Relaxed surfaces of Al2NiCu (Fm-3m)

Miller indices refer to the conventional cell with roughly a = 5.8 Å. A slab's termination, or an adsorbate's site, needn't be the most stable one. Unless it was free, the lattice is the bulk crystal's, which may come from another functional.

A (110) slab (8 Al, 4 Cu and 4 Ni atoms), relaxed in RPBE:
16
Lattice="4.1854 0 0 0 5.919 0 0 0 20.4181" pbc="T T F"
Al 2.093 1.449 6.998
Cu 0 2.96 6.995
Al 2.093 4.47 6.998
Ni 0 0 7.175
Al 0 1.506 9.122
Al 0 4.413 9.122
Cu 2.093 0 9.177
Ni 2.093 2.96 9.217
Ni 0 0 11.202
Cu 0 2.96 11.241
Al 2.093 1.454 11.296
Al 2.093 4.465 11.296
Ni 2.093 2.96 13.243
Cu 2.093 0 13.424
Al 0 1.511 13.42
Al 0 4.408 13.42

A (110) slab with Cl added as an adsorbate (16 Al, 1 Cl, 8 Cu and 8 Ni atoms), relaxed in RPBE with the first 16 atoms held:
33
Lattice="4.1854 5.919 0 -4.1854 5.919 0 0 0 20.4181" pbc="T T F"
Cu 0 2.96 5.745
Al -2.093 4.47 5.748
Al 2.093 4.47 5.748
Al -2.093 7.368 5.748
Al 2.093 7.368 5.748
Cu 0 8.879 5.745
Ni 0 0 5.925
Ni 0 5.919 5.925
Al 0 1.506 7.872
Al 0 4.413 7.872
Cu -2.093 5.919 7.927
Cu 2.093 5.919 7.927
Al 0 7.425 7.872
Al 0 10.332 7.872
Ni -2.093 2.96 7.967
Ni 2.093 2.96 7.967
Ni 0 0.012 9.877
Cu 0 2.966 10.02
Al -2.098 4.463 10.039
Al 2.098 4.463 10.039
Al -2.085 7.373 9.99
Al 2.085 7.373 9.99
Cu 0 8.896 9.953
Ni 0 5.868 10.239
Ni -2.087 8.834 11.926
Ni 2.087 8.834 11.926
Cu -2.102 5.962 12.075
Cu 2.102 5.962 12.075
Al 0 1.48 12.173
Al 0 7.516 12.18
Al 0 10.344 12.15
Al 0 4.31 12.362
Cl 0 5.077 14.454

A (110) slab with Cl added as an adsorbate (16 Al, 1 Cl, 8 Cu and 8 Ni atoms), relaxed in RPBE with the first 16 atoms held:
33
Lattice="4.1854 5.919 0 -4.1854 5.919 0 0 0 20.4181" pbc="T T F"
Cu 0 2.96 5.745
Al -2.093 4.47 5.748
Al 2.093 4.47 5.748
Al -2.093 7.368 5.748
Al 2.093 7.368 5.748
Cu 0 8.879 5.745
Ni 0 0 5.925
Ni 0 5.919 5.925
Al 0 1.506 7.872
Al 0 4.413 7.872
Cu -2.093 5.919 7.927
Cu 2.093 5.919 7.927
Al 0 7.425 7.872
Al 0 10.332 7.872
Ni -2.093 2.96 7.967
Ni 2.093 2.96 7.967
Ni 0.001 5.919 9.883
Cu 0.001 2.963 9.978
Al -2.092 4.458 10.013
Al 2.094 4.458 10.012
Al -2.092 7.38 10.013
Al 2.094 7.38 10.012
Cu 0.001 8.875 9.978
Ni -4.184 5.919 10.203
Ni -2.091 2.959 11.94
Ni -2.091 8.879 11.94
Cu -2.026 5.919 12.045
Cu 2.03 5.919 12.044
Al 0.002 4.392 12.184
Al 0.002 7.447 12.184
Al 0.002 1.561 12.256
Al 0.002 10.277 12.256
Cl -4.177 5.919 14.198

A (110) slab with OH added as an adsorbate (16 Al, 8 Cu, 1 H, 8 Ni and 1 O atoms), relaxed in RPBE with the first 16 atoms held:
34
Lattice="4.1854 5.919 0 -4.1854 5.919 0 0 0 20.4181" pbc="T T F"
Cu 0 2.96 5.745
Al -2.093 4.47 5.748
Al 2.093 4.47 5.748
Al -2.093 7.368 5.748
Al 2.093 7.368 5.748
Cu 0 8.879 5.745
Ni 0 0 5.925
Ni 0 5.919 5.925
Al 0 1.506 7.872
Al 0 4.413 7.872
Cu -2.093 5.919 7.927
Cu 2.093 5.919 7.927
Al 0 7.425 7.872
Al 0 10.332 7.872
Ni -2.093 2.96 7.967
Ni 2.093 2.96 7.967
Ni -0.002 5.919 9.891
Cu -0.001 2.954 9.976
Al -2.094 4.451 10.013
Al 2.092 4.452 10.015
Al -2.094 7.387 10.013
Al 2.092 7.386 10.015
Cu -0.001 8.884 9.976
Ni 0 0 10.132
Ni 2.09 2.958 11.955
Cu -1.938 5.919 12.017
Cu 1.93 5.919 12.02
Ni 2.09 8.88 11.955
Al -0.003 1.51 12.233
Al -0.003 4.332 12.215
Al -0.003 7.506 12.215
Al -0.003 10.328 12.233
O 4.175 5.919 13.496
H 4.111 5.919 14.468

A (110) slab with OH added as an adsorbate (16 Al, 8 Cu, 1 H, 8 Ni and 1 O atoms), relaxed in RPBE with the first 16 atoms held:
34
Lattice="4.1854 5.919 0 -4.1854 5.919 0 0 0 20.4181" pbc="T T F"
Cu 0 2.96 5.745
Al -2.093 4.47 5.748
Al 2.093 4.47 5.748
Al -2.093 7.368 5.748
Al 2.093 7.368 5.748
Cu 0 8.879 5.745
Ni 0 0 5.925
Ni 0 5.919 5.925
Al 0 1.506 7.872
Al 0 4.413 7.872
Cu -2.093 5.919 7.927
Cu 2.093 5.919 7.927
Al 0 7.425 7.872
Al 0 10.332 7.872
Ni -2.093 2.96 7.967
Ni 2.093 2.96 7.967
Ni 4.166 5.93 9.886
Cu 0.002 8.9 9.941
Cu -0.012 2.964 10.015
Al 2.097 4.451 10.016
Al -2.089 7.366 10.029
Al 2.083 7.368 9.967
Al -2.093 4.484 10.075
Ni 0.001 5.877 10.204
Ni 2.098 8.777 11.901
Ni -2.069 8.878 11.951
Cu 2.114 5.939 12.051
Al 0.024 7.533 12.143
Al 0.013 10.351 12.132
Al 0.017 1.485 12.17
Cu -2.077 6.013 12.19
Al 0.046 4.317 12.32
O -0.58 5.136 13.809
H -1.076 4.593 14.443

A (110) slab with OH added as an adsorbate (16 Al, 8 Cu, 1 H, 8 Ni and 1 O atoms), relaxed in RPBE with the first 16 atoms held:
34
Lattice="4.1854 5.919 0 -4.1854 5.919 0 0 0 20.4181" pbc="T T F"
Cu 0 2.96 5.745
Al -2.093 4.47 5.748
Al 2.093 4.47 5.748
Al -2.093 7.368 5.748
Al 2.093 7.368 5.748
Cu 0 8.879 5.745
Ni 0 0 5.925
Ni 0 5.919 5.925
Al 0 1.506 7.872
Al 0 4.413 7.872
Cu -2.093 5.919 7.927
Cu 2.093 5.919 7.927
Al 0 7.425 7.872
Al 0 10.332 7.872
Ni -2.093 2.96 7.967
Ni 2.093 2.96 7.967
Ni 0 0.012 9.882
Al -2.103 4.463 10.033
Al 2.103 4.463 10.033
Al -2.088 7.374 9.986
Al 2.088 7.374 9.986
Cu 0 8.891 9.952
Cu 0 2.992 10.063
Ni 0 5.853 10.219
Ni -2.088 8.835 11.919
Ni 2.088 8.835 11.919
Cu -2.09 5.957 12.069
Cu 2.09 5.957 12.069
Al 0 10.348 12.144
Al 0 1.461 12.156
Al 0 7.511 12.15
Al 0 4.318 12.481
O 0 4.46 14.233
H 0 5.306 14.701
